Relaxed point defects in Sc5Zr4N10 (C2/m)

Each is one defect in a periodic cell, named by the atoms that it adds and removes. Nearby atoms may have rearranged, and its site needn't be the most stable one. Unless it was free, the lattice is the bulk crystal's, which may come from another functional.

One Sc vacancy (N50Sc24Zr20), relaxed in r2SCAN:
94
Lattice="0.0145 0 -10.1506 5.0809 11.1923 -0.0001 20.3236 22.3846 -0.0006" pbc="T T T"
N 5.078 8.934 -10.145
N 20.321 24.643 -10.145
N 15.346 22.385 -10.005
Sc 3.086 4.476 -9.188
Sc 8.188 11.192 -9.243
N 8.161 13.419 -9.168
Sc 13.248 17.909 -9.188
N 13.242 20.158 -9.168
Sc 18.315 24.628 -9.168
Sc 23.396 31.334 -9.168
N 3.061 6.713 -9.147
N 13.223 15.671 -9.147
N 18.304 22.385 -9.126
N 6.105 6.719 -8.085
Sc 6.095 8.955 -8.142
N 6.084 11.192 -8.1
N 11.189 13.444 -8.063
Sc 11.179 15.663 -8.126
Sc 16.26 17.914 -8.126
N 16.27 20.133 -8.063
Sc 16.269 22.385 -8.114
Sc 21.337 24.622 -8.142
N 21.348 26.858 -8.085
N 9.068 11.192 -7.251
N 4.011 4.472 -7.244
N 14.173 17.912 -7.245
N 19.254 24.63 -7.245
N 24.335 31.331 -7.245
Zr 9.219 13.408 -7.058
Zr 14.3 20.169 -7.058
Zr 19.381 22.385 -7.063
Zr 4.145 6.715 -7.037
Zr 19.388 26.862 -7.037
Zr 2.045 4.451 -6.054
N 7.299 8.948 -6.14
Zr 7.084 11.192 -6.092
N 7.299 13.437 -6.14
N 12.378 15.663 -6.118
Zr 12.207 17.933 -6.055
N 17.471 22.385 -6.115
N 22.54 29.107 -6.119
Zr 12.187 13.42 -6.048
Zr 17.268 20.157 -6.049
N 5.105 6.722 -5.088
N 10.173 13.375 -5.074
N 15.253 20.202 -5.075
N 20.323 22.385 -5.112
N 20.348 26.855 -5.089
N 7.863 11.192 -4.154
Zr 13.164 15.642 -4.06
Zr 18.384 22.385 -4.09
Zr 23.326 29.127 -4.06
N 2.873 4.465 -4.043
Zr 8.169 9.022 -4.042
Zr 8.169 13.363 -4.042
N 13.035 17.919 -4.043
N 18.126 20.132 -4.02
N 18.126 24.637 -4.02
Zr 6.036 6.726 -3.108
Zr 11.083 13.282 -3.069
Zr 16.164 20.295 -3.069
Zr 21.279 26.851 -3.108
Zr 6.099 11.192 -3.03
N 16.527 22.385 -2.965
N 1.109 2.223 -2.909
N 6.19 8.969 -2.909
N 11.268 15.701 -2.924
N 21.43 29.068 -2.924
N 4.067 6.738 -2.077
N 9.16 13.56 -2.103
Sc 9.168 15.672 -2.054
Sc 14.249 17.905 -2.054
N 14.241 20.017 -2.103
N 19.338 22.385 -2.057
N 19.31 26.839 -2.077
Sc 19.312 24.611 -2.031
Sc 24.393 31.351 -2.031
Sc 7.132 8.995 -0.999
N 6.944 11.192 -0.951
Sc 7.132 13.39 -0.999
N 12.165 13.413 -1.014
Sc 12.161 15.668 -0.984
N 12.176 17.902 -1.007
N 17.246 20.164 -1.015
Sc 17.232 22.385 -0.959
N 22.338 26.867 -1.007
Sc 22.323 29.101 -0.984
Sc 5.087 6.727 -0.009
Sc 10.141 13.374 -0.046
N 10.163 15.672 0
N 15.244 17.905 0
Sc 15.222 20.203 -0.047
Sc 20.306 22.385 -0.004
Sc 20.329 26.85 -0.009

One N vacancy (N49Sc25Zr20, net moment 0.8 μB), relaxed in r2SCAN:
94
Lattice="0.0145 0 -10.1506 5.0809 11.1923 -0.0001 20.3236 22.3846 -0.0006" pbc="T T T"
Sc 3.082 4.483 -9.174
Sc 8.172 11.192 -9.197
Sc 13.244 17.902 -9.174
Sc 18.32 24.657 -9.188
Sc 23.401 31.305 -9.188
N 3.074 6.717 -9.135
N 8.156 13.434 -9.147
N 13.236 15.667 -9.135
N 13.237 20.143 -9.147
N 18.332 22.385 -9.115
Sc 1.04 2.235 -8.105
N 6.11 6.717 -8.095
Sc 6.12 8.957 -8.105
N 6.125 11.192 -8.084
N 11.194 13.43 -8.091
Sc 11.21 15.682 -8.115
N 16.275 20.147 -8.091
Sc 16.237 22.385 -8.107
N 21.353 26.86 -8.096
Sc 21.372 29.087 -8.115
N 4.022 4.482 -7.228
N 9.107 11.192 -7.232
N 14.184 17.903 -7.228
Zr 19.309 22.385 -7.232
N 19.266 24.601 -7.223
N 24.346 31.361 -7.223
Zr 4.152 6.713 -7.055
Zr 9.254 13.508 -7.055
Zr 14.335 20.069 -7.055
Zr 19.395 26.864 -7.055
Zr 7.328 11.192 -6.171
N 7.286 8.968 -6.141
N 7.286 13.416 -6.141
N 12.366 15.669 -6.133
Zr 12.195 17.899 -6.056
Zr 17.308 20.147 -6.058
N 17.493 22.385 -6.103
Zr 17.308 24.623 -6.058
Zr 22.357 26.87 -6.056
N 22.527 29.1 -6.133
N 5.088 6.722 -5.075
N 10.169 13.446 -5.076
N 15.25 20.131 -5.076
N 20.331 26.855 -5.076
Zr 3.062 6.707 -4.095
Zr 8.111 8.954 -4.093
Zr 8.111 13.43 -4.093
Zr 13.224 15.678 -4.095
N 2.892 4.477 -4.018
N 7.926 11.192 -4.048
N 13.053 17.908 -4.018
N 18.133 20.161 -4.01
Zr 18.091 22.385 -3.981
N 18.133 24.609 -4.01
Zr 6.024 6.713 -3.096
Zr 11.084 13.508 -3.096
Zr 16.165 20.069 -3.097
Zr 21.267 26.864 -3.096
N 1.073 2.216 -2.928
N 6.153 8.976 -2.928
Zr 6.11 11.192 -2.92
N 11.235 15.674 -2.923
N 16.312 22.385 -2.919
N 21.397 29.095 -2.923
N 4.066 6.717 -2.056
N 9.144 13.43 -2.06
N 14.228 15.667 -2.056
N 14.225 20.147 -2.061
N 19.294 22.385 -2.068
Sc 4.047 4.49 -2.036
Sc 9.182 11.192 -2.044
Sc 14.209 17.895 -2.037
Sc 19.299 24.62 -2.046
Sc 24.379 31.342 -2.046
Sc 2.018 2.272 -0.963
Sc 7.099 8.92 -0.964
N 7.087 11.192 -1.036
N 12.182 13.434 -1.004
Sc 12.175 15.675 -0.977
N 12.183 17.909 -1.016
N 17.263 20.143 -1.004
Sc 17.247 22.385 -0.954
N 22.345 26.86 -1.016
Sc 22.337 29.094 -0.978
Sc 0 0 0
Sc 5.081 6.714 0
N 5.081 8.952 0
N 10.162 11.192 0
Sc 10.162 13.444 0
N 10.162 15.673 0
N 15.243 17.904 0
Sc 15.243 20.133 0
N 20.324 24.625 -0.001
Sc 20.324 26.863 -0.001
